Relaxed surfaces of Ti6C5 (P3112)

Miller indices refer to the conventional cell with roughly a = 5.3 Å, c = 15.0 Å. A slab's termination, or an adsorbate's site, needn't be the most stable one. Unless it was free, the lattice is the bulk crystal's, which may come from another functional.

A (10-11) slab (45 C and 54 Ti atoms), relaxed in r2SCAN with the first 36 atoms held:
99
Lattice="5.309 0 0 2.6545 15.7021 0 0 0 27.7996" pbc="T T F"
Ti 2.695 1.597 11.746
Ti 1.681 6.81 11.654
Ti 6.099 12.093 11.657
C 4.418 2.84 12.041
Ti 5.412 9.289 12.413
Ti 4.519 14.529 12.403
Ti 0.83 4.03 12.493
C 3.536 0 12.768
C 2.655 5.232 12.774
C 1.774 10.468 12.768
Ti 5.35 1.151 13.04
Ti 4.479 6.385 13.214
Ti 3.587 11.574 13.188
C 1.764 2.391 13.506
C 6.2 7.625 13.506
C 5.309 12.862 13.496
Ti 3.486 3.633 13.801
Ti 2.614 8.819 13.958
Ti 7.031 14.102 13.962
C 5.309 4.783 14.24
C 4.428 10.019 14.234
C 3.535 15.253 14.233
Ti 1.823 5.982 14.52
Ti 6.242 11.223 14.509
Ti 2.552 0.727 14.599
C 3.545 7.176 14.971
C 2.655 12.413 14.962
Ti 5.268 8.464 15.28
Ti 4.376 13.653 15.253
Ti 0.974 3.206 15.359
C 2.655 4.335 15.705
C 1.773 9.57 15.699
C 6.19 14.804 15.699
Ti 4.335 5.464 16.05
Ti 5.35 0.251 16.142
Ti 3.445 10.746 16.053
Ti 5.549 2.988 7.465
C 1.882 4.027 7.711
Ti 4.564 0.183 8.15
Ti 2.864 10.643 8.134
Ti 3.555 5.276 8.163
C 0.915 1.326 8.346
C 5.316 6.555 8.403
C 4.478 11.72 8.401
Ti 2.716 2.49 8.725
Ti 1.738 7.749 8.901
Ti 6.181 12.948 8.898
C 3.477 9.036 9.035
C 2.595 14.271 9.032
C 4.477 3.73 9.062
Ti 0.876 5.022 9.377
Ti 5.245 10.184 9.593
Ti 4.361 15.458 9.586
C 3.557 0.882 9.817
C 2.662 6.144 9.775
C 7.094 11.386 9.768
Ti 4.45 7.331 10.039
Ti 3.57 12.587 10.068
Ti 5.227 2.078 10.243
C 6.197 8.516 10.548
C 5.303 13.75 10.532
Ti 2.61 9.82 10.916
Ti 7.034 14.999 10.902
Ti 3.655 4.552 10.981
C 0.891 0.446 11.31
C 5.316 5.685 11.307
C 4.417 10.92 11.313
C 1.764 1.489 16.437
Ti 2.754 7.948 16.788
Ti 7.166 13.164 16.755
Ti 3.479 2.699 16.859
C 5.312 3.891 17.146
C 4.423 9.124 17.15
C 3.534 14.344 17.193
Ti 5.355 15.476 17.442
Ti 1.826 5.037 17.557
Ti 6.223 10.217 17.555
C 3.535 6.296 17.928
C 2.632 11.516 17.91
C 4.415 1.046 18.024
Ti 0.837 2.299 18.176
Ti 5.273 7.457 18.398
Ti 4.325 12.777 18.525
C 6.184 13.878 18.577
C 2.653 3.425 18.692
C 1.737 8.664 18.709
Ti 4.499 4.643 18.877
Ti 3.576 9.861 18.862
Ti 2.558 14.966 18.933
C 6.241 5.777 19.441
C 5.306 11.007 19.444
Ti 3.677 1.958 19.648
Ti 2.659 7.093 19.566
Ti 6.993 12.335 19.556
C 5.283 3.055 20.034
C 3.216 13.484 20.01
C 4.345 8.317 20.065
Ti 1.596 4.155 20.305
Ti 5.934 9.402 20.34

A (11-20) slab (60 C and 72 Ti atoms), relaxed in r2SCAN:
132
Lattice="9.1955 0 0 0 15.0138 0 0 0 27.7673" pbc="T T F"
Ti 4.05 5.94 7.508
C 2.647 4.823 8.242
C 5.496 4.893 8.252
Ti 2.513 8.691 8.347
Ti 8.71 8.683 8.357
C 3.983 7.428 8.897
C 1 7.533 9.042
Ti 4.08 3.643 9.134
C 7.313 7.583 9.1
Ti 1.178 3.691 9.16
Ti 6.972 3.75 9.163
Ti 1.052 11.074 9.213
Ti 2.428 6.236 9.849
Ti 5.774 6.413 9.762
C 2.534 2.445 9.922
C 5.631 2.483 9.928
C 8.672 2.477 9.854
C 2.55 9.923 9.89
C 8.74 9.995 9.893
Ti 8.701 6.32 10.053
Ti 5.638 13.649 10.097
Ti 2.578 13.693 10.092
C 1.019 4.977 10.748
C 7.121 5.023 10.736
C 1.124 12.47 10.665
Ti 1.049 1.368 10.844
Ti 7.108 1.393 10.838
Ti 3.974 8.619 10.843
Ti 1.041 8.688 10.85
C 6.994 12.537 10.847
C 4.108 12.561 10.792
Ti 4.087 1.334 10.9
Ti 7.297 8.734 10.864
Ti 8.537 11.392 11.54
Ti 8.68 3.725 11.585
C 5.617 7.516 11.625
Ti 2.689 11.254 11.616
C 2.503 14.989 11.592
C 5.666 15.012 11.583
C 2.567 7.464 11.694
C 8.695 7.494 11.719
Ti 2.482 3.734 11.769
Ti 5.68 3.761 11.767
Ti 5.603 11.334 11.828
Ti 1.103 6.292 12.544
Ti 7.06 6.297 12.517
C 4.093 9.991 12.529
C 7.171 10.037 12.519
C 1.011 2.506 12.559
C 4.083 2.495 12.571
C 7.146 2.525 12.558
Ti 1.093 13.678 12.593
Ti 4.069 13.769 12.557
Ti 7.079 13.76 12.594
Ti 4.093 6.277 12.662
Ti 5.629 8.743 13.338
Ti 2.482 1.269 13.403
Ti 5.68 1.287 13.403
C 2.546 4.991 13.449
C 2.547 12.497 13.432
C 8.699 12.522 13.383
Ti 8.679 1.314 13.506
C 5.626 5.017 13.456
Ti 2.655 8.714 13.5
Ti 8.602 8.705 13.496
C 5.615 12.529 13.463
C 7.144 0.014 14.318
Ti 4.081 3.69 14.261
C 1.017 7.489 14.304
C 7.144 7.521 14.335
Ti 4.004 11.313 14.271
Ti 7.253 11.305 14.267
C 1.028 15.002 14.311
Ti 1.082 3.718 14.364
Ti 7.08 3.736 14.364
C 4.101 7.496 14.385
Ti 1.031 11.276 14.429
Ti 8.691 13.742 15.105
C 2.548 2.48 15.21
C 5.609 2.499 15.209
C 8.68 2.51 15.196
Ti 8.667 6.249 15.211
Ti 2.481 6.258 15.173
Ti 5.691 6.34 15.174
C 2.573 9.982 15.248
C 8.691 10.027 15.238
Ti 2.463 13.722 15.25
Ti 5.7 13.726 15.224
Ti 1.005 8.684 15.939
Ti 1.082 1.243 16
Ti 7.08 1.271 15.999
C 4.098 12.524 16.048
C 1.02 12.503 16.143
C 7.165 12.554 16.073
Ti 4.083 1.28 16.182
C 1.068 5.007 16.184
C 7.101 5.03 16.175
Ti 3.94 8.627 16.227
Ti 7.287 8.765 16.151
Ti 2.51 3.611 16.93
Ti 5.647 3.637 16.924
Ti 8.685 3.67 16.867
C 2.396 7.481 16.921
Ti 2.699 11.284 16.903
Ti 5.639 11.33 16.918
Ti 8.572 11.399 16.925
C 5.617 0.027 17.02
C 8.706 7.457 16.975
C 2.523 14.995 17.032
C 5.721 7.549 17.102
Ti 7.176 6.325 17.675
Ti 1.04 6.369 17.671
Ti 4.104 13.698 17.715
C 1.034 2.521 17.84
C 7.132 2.559 17.846
C 4.074 2.527 17.914
C 4.142 10.024 17.875
C 7.148 10.095 17.878
Ti 7.026 13.783 17.918
Ti 1.177 13.605 18.005
Ti 2.374 1.255 18.605
Ti 5.776 1.313 18.608
Ti 8.678 1.362 18.633
Ti 5.65 8.944 18.554
C 2.715 12.435 18.667
C 5.598 12.485 18.725
C 8.581 12.59 18.871
Ti 4.112 11.336 19.41
Ti 7.111 11.328 19.42
C 0.899 0.112 19.516
C 7.245 0.181 19.526
Ti 8.647 14.078 20.259
